Relaxed structures from a DFT study of an interstitial O2 molecule in amorphous In-Zn oxide (In:Zn = 1:5)

They can include metastable forms and reference structures, such as a clean host or a free molecule. Learned potentials proposed many of the starting structures, and made any amorphous part.

A periodic cell (In12O80Zn60, charge -1, net moment 1 μB), relaxed in r2SCAN:
152
Lattice="12.2385 0 0 0 12.2385 0 0 0 12.2385" pbc="T T T"
Zn 7.615 3.37 0.023
Zn 8.871 8.175 0.021
O 11.342 3.079 0.111
Zn 6.149 6.481 0.051
O 9.368 10.077 0.068
O 2.097 1.688 0.237
Zn 10.221 4.835 0.301
Zn 0.809 6.646 0.414
O 12.025 8.707 0.406
Zn 0.927 3.187 0.648
Zn 1.165 0.059 0.716
Zn 6.345 0.197 0.65
Zn 4.15 2.044 0.696
O 1.911 4.91 0.651
In 10.119 1.55 0.926
O 6.478 2.095 0.862
O 11.445 12.092 1.112
O 8.982 3.709 1.396
O 4.501 0.209 1.46
O 11.423 5.957 1.533
Zn 3.72 10.643 1.556
O 6.833 10.73 1.702
Zn 1.058 9.321 1.763
O 1.899 7.532 1.944
Zn 10.921 7.88 1.879
Zn 8.719 10.138 1.889
In 4.009 7.213 1.967
O 8.996 8.128 2.019
O 6.032 6.258 2.071
O 1.907 11.016 2.192
O 4.264 3.115 2.394
Zn 2.676 4.23 2.41
Zn 7.378 2.102 2.561
O 0.967 3.295 2.668
Zn 5.581 4.463 2.681
O 9.096 1.226 2.771
O 4.379 9.089 2.798
Zn 11.835 4.648 2.923
Zn 7.576 7.161 2.908
Zn 11.205 11.264 2.884
O 11.743 9.347 3.029
Zn 8.872 4.504 3.059
Zn 4.439 1.149 3.2
O 3.515 5.721 3.507
In 6.056 10.363 3.613
O 9.356 10.713 3.649
Zn 1.665 6.685 3.701
O 6.346 0.891 3.812
O 7.05 3.763 3.784
Zn 0.975 1.811 3.886
O 11.692 0.594 4.026
O 10.424 3.906 4.109
O 2.804 1.047 4.193
Zn 10.302 2.028 4.181
O 8.665 6.076 4.177
O 7.09 8.593 4.154
Zn 2.193 11.466 4.187
Zn 8.286 0.026 4.375
O 0.224 5.712 4.511
O 4.297 10.976 4.643
Zn 3.583 9.137 4.701
Zn 0.203 8.978 4.77
O 1.963 8.121 5.004
Zn 6.241 2.286 5.113
Zn 10.537 5.974 5.071
In 9.1 9.139 5.055
Zn 4.354 5.098 5.293
O 0.763 10.768 5.354
O 10.841 7.952 5.459
O 7.106 11.079 5.479
O 4.646 3.203 5.613
O 9.513 0.955 5.662
O 1.095 2.534 5.679
In 7.73 4.833 5.689
Zn 3.003 2.281 5.793
Zn 0.899 4.46 5.824
Zn 6.274 7.854 5.814
In 11.241 11.963 5.983
O 6.001 5.924 6.143
Zn 5.27 11.636 6.231
O 4.418 8.292 6.268
O 2.729 5.103 6.385
O 7.47 2.917 6.543
Zn 2.517 7.057 6.587
O 9.481 5.445 6.732
O 7.926 8.438 6.72
O 9.93 10.435 6.714
Zn 11.7 7.943 7.208
O 5.222 0.994 7.34
Zn 8.756 1.552 7.328
Zn 1.287 10.786 7.301
O 3.161 10.986 7.264
O 0.047 4.099 7.527
In 7.882 10.545 7.489
O 0.167 0.227 7.656
Zn 0.592 2.184 7.697
Zn 5.893 2.798 7.724
Zn 8.913 7.086 7.733
O 1.002 6.995 7.798
Zn 3.383 0.48 7.992
O 2.645 2.235 7.994
Zn 3.282 4.144 8.032
Zn 10.367 4.242 7.954
O 5.839 10.712 8.036
In 4.271 9.35 8.096
O 0.202 9.538 8.221
Zn 5.739 6.213 8.314
O 3.666 6.652 8.312
O 8.079 0.145 8.616
O 9.904 2.473 8.587
O 5.136 4.361 8.565
O 10.431 7.751 8.701
Zn 10.505 9.772 8.726
O 7.579 6.451 8.993
In 0.738 5.379 9.101
In 5.926 0.196 9.357
O 5.408 8.079 9.356
Zn 1.198 8.352 9.442
O 8.461 9.68 9.367
O 3.128 6.64 9.536
O 6.559 2.193 9.626
Zn 12.229 0.035 9.725
O 11.041 4.945 9.744
O 2.877 9.282 9.69
O 0.397 1.936 9.83
O 2.307 4.268 9.812
Zn 7.241 8.29 9.816
Zn 8.487 2.076 9.946
O 3.751 0.324 9.973
O 10.779 11.1 10.133
Zn 11.034 3.036 10.343
In 2.46 2.125 10.356
Zn 5.578 3.694 10.37
Zn 8.304 5.371 10.364
Zn 10.883 6.867 10.372
O 0.597 6.928 10.674
In 8.738 11.339 10.69
Zn 2.927 10.933 10.794
O 9.024 3.706 10.928
Zn 4.057 8.164 10.862
O 1.089 11.353 11.217
O 6.6 11.487 11.168
O 4.059 3.184 11.393
O 6.641 4.888 11.45
Zn 3.215 5.022 11.447
O 8.972 0.987 11.548
O 9.461 6.487 11.603
O 6.939 8.188 11.821
Zn 11.441 10.412 11.902
O 4.149 6.684 12.145
O 4.123 9.824 12.067
Zn 6.074 9.868 12.207

A periodic cell (In12O80Zn60, charge -1, net moment 1 μB), relaxed in HSE06:
152
Lattice="12.2385 0 0 0 12.2385 0 0 0 12.2385" pbc="T T T"
Zn 7.62 3.381 0.025
Zn 8.85 8.175 0.02
O 11.334 3.065 0.115
Zn 6.135 6.475 0.053
O 9.345 10.082 0.069
O 2.087 1.69 0.223
Zn 10.216 4.836 0.304
Zn 0.807 6.637 0.421
O 12.012 8.711 0.402
Zn 1.166 0.049 0.699
Zn 6.33 0.197 0.653
Zn 4.129 2.041 0.692
Zn 0.917 3.181 0.661
O 1.907 4.901 0.661
In 10.121 1.536 0.903
O 6.498 2.09 0.863
O 11.445 12.092 1.109
O 8.972 3.732 1.393
O 4.496 0.214 1.464
O 11.424 5.952 1.537
Zn 3.73 10.639 1.566
O 6.815 10.724 1.723
Zn 1.049 9.311 1.758
O 1.903 7.528 1.945
Zn 10.917 7.88 1.872
Zn 8.699 10.122 1.896
In 4.002 7.202 1.966
O 8.989 8.119 2.006
O 6.025 6.261 2.068
O 1.911 11.006 2.182
O 4.272 3.115 2.382
Zn 2.682 4.222 2.414
Zn 7.394 2.098 2.559
O 9.118 1.229 2.741
O 0.972 3.292 2.675
Zn 5.595 4.457 2.666
O 4.384 9.064 2.802
Zn 11.839 4.645 2.936
Zn 7.578 7.159 2.919
Zn 11.203 11.271 2.887
O 11.74 9.349 3.023
Zn 8.883 4.484 3.075
Zn 4.453 1.153 3.2
O 3.515 5.721 3.502
In 6.051 10.332 3.623
Zn 1.67 6.687 3.707
O 9.35 10.708 3.653
O 6.366 0.906 3.825
O 7.056 3.768 3.783
Zn 0.984 1.816 3.901
O 11.699 0.591 4.037
O 10.431 3.893 4.111
O 2.813 1.044 4.196
Zn 10.299 2.014 4.17
O 8.665 6.067 4.18
O 7.106 8.593 4.162
Zn 2.191 11.469 4.171
Zn 8.276 0.02 4.378
O 0.218 5.719 4.517
O 4.301 10.963 4.63
Zn 3.596 9.116 4.709
Zn 0.197 8.988 4.763
O 1.958 8.123 5.009
Zn 6.249 2.316 5.107
Zn 10.53 5.995 5.072
In 9.099 9.164 5.077
Zn 4.354 5.1 5.308
O 0.756 10.775 5.347
O 10.833 7.975 5.469
O 7.098 11.061 5.479
O 4.643 3.206 5.604
O 9.51 0.947 5.653
O 1.101 2.54 5.685
In 7.737 4.843 5.69
Zn 3.007 2.272 5.798
Zn 0.898 4.462 5.833
Zn 6.286 7.861 5.825
In 11.239 11.969 5.983
O 6.016 5.927 6.137
Zn 5.268 11.628 6.229
O 4.436 8.309 6.281
O 2.728 5.103 6.39
O 7.473 2.94 6.54
Zn 2.485 7.048 6.587
O 9.478 5.452 6.732
O 7.934 8.457 6.726
O 9.921 10.457 6.715
Zn 11.692 7.947 7.225
O 5.226 0.99 7.336
Zn 8.758 1.56 7.316
Zn 1.284 10.79 7.286
O 3.161 10.983 7.273
O 0.056 4.101 7.539
In 7.874 10.555 7.495
O 0.157 0.225 7.647
Zn 0.602 2.182 7.702
Zn 5.899 2.795 7.724
Zn 8.912 7.091 7.738
O 0.986 6.984 7.809
Zn 3.406 0.471 8.014
O 2.649 2.222 7.996
Zn 3.275 4.127 8.037
Zn 10.378 4.245 7.952
O 5.837 10.72 8.047
In 4.277 9.358 8.1
O 0.204 9.54 8.218
Zn 5.746 6.205 8.311
O 3.667 6.667 8.293
O 8.071 0.15 8.604
O 9.898 2.48 8.577
O 5.129 4.36 8.56
O 10.421 7.768 8.711
Zn 10.502 9.787 8.721
O 7.582 6.453 8.993
In 0.738 5.375 9.11
O 5.402 8.081 9.347
In 5.937 0.199 9.356
Zn 1.201 8.354 9.44
O 8.446 9.696 9.363
O 3.132 6.629 9.48
O 6.558 2.187 9.618
Zn 12.227 0.03 9.724
O 11.049 4.948 9.744
O 2.888 9.272 9.686
O 0.402 1.93 9.831
O 2.298 4.266 9.816
Zn 7.234 8.292 9.806
Zn 8.49 2.075 9.939
O 3.762 0.331 9.983
O 10.771 11.098 10.138
Zn 11.033 3.039 10.341
In 2.455 2.126 10.353
Zn 5.575 3.686 10.363
Zn 8.301 5.382 10.384
Zn 10.892 6.868 10.368
O 0.605 6.923 10.675
In 8.736 11.335 10.691
Zn 2.933 10.927 10.786
O 9.022 3.704 10.92
Zn 4.082 8.178 10.871
O 1.095 11.35 11.205
O 6.606 11.497 11.168
O 4.054 3.175 11.38
O 6.632 4.886 11.444
O 8.996 0.979 11.525
Zn 3.203 5.004 11.463
O 9.47 6.496 11.598
O 6.925 8.186 11.809
Zn 11.422 10.418 11.911
O 4.139 6.684 12.149
O 4.132 9.837 12.071
Zn 6.083 9.875 12.208

A periodic cell (In12O80Zn60, charge -2), relaxed in r2SCAN:
152
Lattice="12.2385 0 0 0 12.2385 0 0 0 12.2385" pbc="T T T"
Zn 7.608 3.373 0.032
Zn 6.144 6.493 0.041
Zn 8.898 8.186 0.022
O 11.346 3.09 0.13
O 9.376 10.092 0.087
O 2.105 1.698 0.283
Zn 10.223 4.847 0.3
Zn 0.831 6.644 0.426
O 12.035 8.708 0.413
Zn 1.179 0.061 0.733
Zn 6.35 0.165 0.687
Zn 0.927 3.189 0.689
Zn 4.193 2.04 0.752
O 1.913 4.909 0.75
In 10.121 1.554 0.925
O 6.497 2.07 0.866
O 11.453 12.103 1.121
O 8.975 3.742 1.397
O 4.505 0.201 1.492
O 11.438 5.961 1.542
Zn 3.73 10.63 1.56
O 6.811 10.703 1.719
Zn 1.068 9.338 1.76
Zn 10.946 7.886 1.89
Zn 8.688 10.121 1.901
In 4.01 7.2 1.962
O 1.905 7.544 1.958
O 9.03 8.117 2.013
O 6.031 6.26 2.072
O 1.915 11.028 2.202
O 4.287 3.107 2.44
Zn 2.686 4.187 2.489
Zn 7.38 2.112 2.569
O 0.956 3.287 2.716
Zn 5.577 4.478 2.724
O 9.11 1.25 2.766
O 4.389 9.07 2.799
Zn 11.835 4.655 2.934
Zn 7.606 7.144 2.887
Zn 11.195 11.277 2.89
O 11.758 9.362 3.035
Zn 8.874 4.493 3.079
Zn 4.447 1.036 3.278
O 3.52 5.721 3.538
O 9.357 10.746 3.644
Zn 1.673 6.67 3.698
In 6.055 10.32 3.65
O 6.39 0.898 3.824
O 7.058 3.764 3.801
Zn 0.967 1.806 3.931
O 11.684 0.589 4.049
O 10.434 3.905 4.124
O 7.197 8.606 4.107
O 2.794 1.105 4.239
Zn 10.294 2.025 4.194
O 8.669 6.068 4.193
Zn 2.2 11.506 4.195
Zn 8.261 0.029 4.404
O 0.233 5.709 4.538
O 4.268 11.094 4.521
Zn 3.582 9.17 4.674
Zn 0.232 8.994 4.771
O 1.994 8.112 5.017
Zn 6.237 2.277 5.126
Zn 10.532 5.982 5.08
In 9.134 9.174 5.051
Zn 4.337 5.113 5.376
O 10.855 7.967 5.422
O 0.78 10.779 5.362
O 7.083 11.065 5.502
O 9.504 0.96 5.678
O 1.058 2.488 5.739
O 4.669 3.212 5.67
In 7.721 4.833 5.717
Zn 6.385 7.849 5.771
Zn 2.989 2.347 5.877
Zn 0.837 4.409 5.85
In 11.252 11.983 6.014
O 6.001 5.956 6.1
O 4.774 8.771 6.099
Zn 5.179 11.51 6.273
O 2.676 5.005 6.412
Zn 2.294 6.935 6.541
O 7.449 2.925 6.569
O 9.492 5.445 6.747
O 8.002 8.442 6.719
O 9.937 10.456 6.729
Zn 11.602 7.983 7.205
O 5.211 0.957 7.332
Zn 8.728 1.562 7.342
Zn 1.318 10.778 7.306
O 3.191 10.993 7.269
In 7.854 10.534 7.503
O 0.053 4.077 7.586
O 0.192 0.212 7.685
Zn 5.789 2.808 7.687
Zn 0.619 2.174 7.765
O 0.834 6.944 7.773
Zn 8.906 7.072 7.767
O 3.718 7.099 7.862
Zn 3.372 0.5 8.012
Zn 10.378 4.252 7.989
O 2.677 2.287 8.062
In 4.278 9.263 8.09
O 5.832 10.685 8.119
Zn 3.241 4.333 8.22
O 0.197 9.537 8.199
Zn 5.631 6.302 8.354
O 8.079 0.142 8.628
O 9.895 2.48 8.598
O 5.142 4.418 8.564
O 10.403 7.777 8.749
Zn 10.497 9.792 8.742
O 7.557 6.445 8.994
In 0.773 5.374 9.143
O 3.167 6.454 9.094
In 5.912 0.193 9.362
Zn 1.212 8.309 9.367
O 8.453 9.683 9.385
O 5.425 8.051 9.452
O 6.535 2.199 9.602
Zn 0.003 0.013 9.747
O 2.853 9.256 9.683
O 11.059 4.948 9.782
O 0.392 1.907 9.869
Zn 8.463 2.086 9.943
Zn 7.257 8.28 9.856
O 3.732 0.295 9.995
O 2.232 4.215 10.003
O 10.776 11.099 10.151
In 2.471 2.088 10.403
Zn 11.038 3.029 10.355
Zn 5.582 3.713 10.354
Zn 8.298 5.377 10.364
Zn 10.916 6.872 10.386
O 0.642 6.934 10.686
In 8.726 11.343 10.703
Zn 3.927 7.988 10.753
Zn 2.93 10.873 10.809
O 9.016 3.708 10.932
O 1.095 11.344 11.242
O 6.59 11.481 11.189
O 4.108 3.146 11.424
O 8.985 0.996 11.538
O 6.64 4.89 11.462
Zn 3.221 4.942 11.557
O 9.474 6.493 11.599
O 6.965 8.189 11.869
Zn 11.443 10.419 11.921
O 4.131 6.63 12.134
O 4.079 9.766 12.087
Zn 6.015 9.839 12.174

A periodic cell (In12O80Zn60, charge -2), relaxed in HSE06:
152
Lattice="12.2385 0 0 0 12.2385 0 0 0 12.2385" pbc="T T T"
Zn 7.611 3.386 0.035
Zn 6.131 6.487 0.046
Zn 8.88 8.184 0.026
O 11.333 3.076 0.137
O 9.357 10.097 0.088
O 2.096 1.701 0.264
Zn 10.216 4.85 0.309
Zn 0.824 6.637 0.435
O 12.024 8.711 0.411
Zn 1.185 0.052 0.717
Zn 6.337 0.162 0.687
Zn 4.179 2.042 0.738
Zn 0.916 3.183 0.694
O 1.908 4.9 0.746
In 10.127 1.532 0.899
O 6.513 2.064 0.862
O 11.456 12.099 1.12
O 8.954 3.78 1.396
O 4.499 0.206 1.487
O 11.438 5.958 1.55
Zn 3.742 10.623 1.571
O 6.792 10.698 1.739
Zn 1.062 9.326 1.759
Zn 10.942 7.887 1.887
Zn 8.67 10.108 1.909
In 4.003 7.191 1.964
O 1.908 7.537 1.962
O 9.024 8.111 2.004
O 6.026 6.265 2.071
O 1.92 11.017 2.191
O 4.295 3.109 2.423
Zn 2.693 4.184 2.479
Zn 7.395 2.106 2.562
O 9.133 1.26 2.731
O 0.963 3.286 2.717
Zn 5.59 4.474 2.713
O 4.395 9.044 2.804
Zn 11.842 4.652 2.949
Zn 7.607 7.144 2.902
Zn 11.197 11.282 2.895
O 11.757 9.363 3.034
Zn 8.883 4.474 3.099
Zn 4.457 1.047 3.267
O 3.52 5.718 3.53
O 9.353 10.743 3.647
Zn 1.683 6.67 3.711
In 6.049 10.299 3.663
O 6.406 0.909 3.829
O 7.062 3.765 3.8
Zn 0.979 1.815 3.944
O 11.695 0.589 4.06
O 10.441 3.893 4.126
O 7.212 8.613 4.115
O 2.805 1.102 4.241
Zn 10.293 2.011 4.18
O 8.667 6.06 4.199
Zn 2.204 11.507 4.178
Zn 8.253 0.019 4.413
O 0.227 5.715 4.545
O 4.266 11.075 4.507
Zn 3.595 9.145 4.683
Zn 0.23 9.002 4.768
O 1.992 8.111 5.027
Zn 6.248 2.302 5.115
Zn 10.524 6 5.083
In 9.134 9.196 5.071
Zn 4.342 5.111 5.389
O 10.848 7.987 5.434
O 0.776 10.786 5.354
O 7.073 11.053 5.504
O 9.504 0.953 5.668
O 1.07 2.5 5.743
O 4.671 3.211 5.666
In 7.724 4.842 5.719
Zn 6.395 7.858 5.781
Zn 2.998 2.336 5.884
Zn 0.843 4.415 5.862
In 11.252 11.988 6.011
O 6.015 5.961 6.085
O 4.794 8.795 6.112
Zn 5.166 11.488 6.277
O 2.68 5.016 6.412
O 7.452 2.942 6.563
Zn 2.283 6.937 6.561
O 9.485 5.449 6.748
O 8.01 8.46 6.724
O 9.929 10.478 6.726
Zn 11.601 7.981 7.221
O 5.212 0.946 7.331
Zn 8.729 1.565 7.33
Zn 1.313 10.78 7.291
O 3.191 10.985 7.28
In 7.844 10.541 7.507
O 0.058 4.078 7.595
O 0.183 0.211 7.674
Zn 5.795 2.799 7.683
Zn 0.631 2.175 7.767
O 0.824 6.932 7.789
Zn 8.902 7.077 7.77
O 3.714 7.107 7.87
Zn 3.393 0.488 8.036
Zn 10.384 4.25 7.983
O 2.682 2.276 8.063
In 4.281 9.263 8.097
O 5.83 10.685 8.136
Zn 3.241 4.335 8.219
O 0.201 9.534 8.195
Zn 5.63 6.297 8.374
O 8.072 0.142 8.615
O 9.886 2.482 8.587
O 5.142 4.412 8.559
Zn 10.496 9.806 8.732
O 10.393 7.792 8.752
O 7.558 6.448 8.997
O 3.18 6.465 9.072
In 0.762 5.369 9.152
In 5.922 0.19 9.36
O 5.421 8.054 9.448
Zn 1.218 8.304 9.367
O 8.442 9.697 9.38
O 6.533 2.187 9.595
Zn -0.001 0.011 9.746
O 2.858 9.255 9.681
O 11.058 4.949 9.779
Zn 7.253 8.282 9.848
O 0.395 1.906 9.87
Zn 8.463 2.082 9.936
O 3.741 0.306 10.007
O 2.226 4.219 9.988
O 10.77 11.096 10.153
Zn 5.583 3.699 10.346
In 2.466 2.096 10.395
Zn 11.029 3.032 10.355
Zn 8.296 5.386 10.384
Zn 10.918 6.874 10.377
O 0.642 6.927 10.687
In 8.725 11.335 10.702
Zn 3.938 8.004 10.762
Zn 2.934 10.874 10.803
O 9.011 3.701 10.923
O 1.098 11.343 11.231
O 6.597 11.486 11.187
O 4.097 3.147 11.408
O 9.007 0.983 11.516
O 6.63 4.89 11.454
Zn 3.207 4.939 11.553
O 9.482 6.5 11.596
O 6.955 8.184 11.857
Zn 11.429 10.423 11.926
O 4.121 6.635 12.143
O 4.086 9.775 12.089
Zn 6.023 9.843 12.173
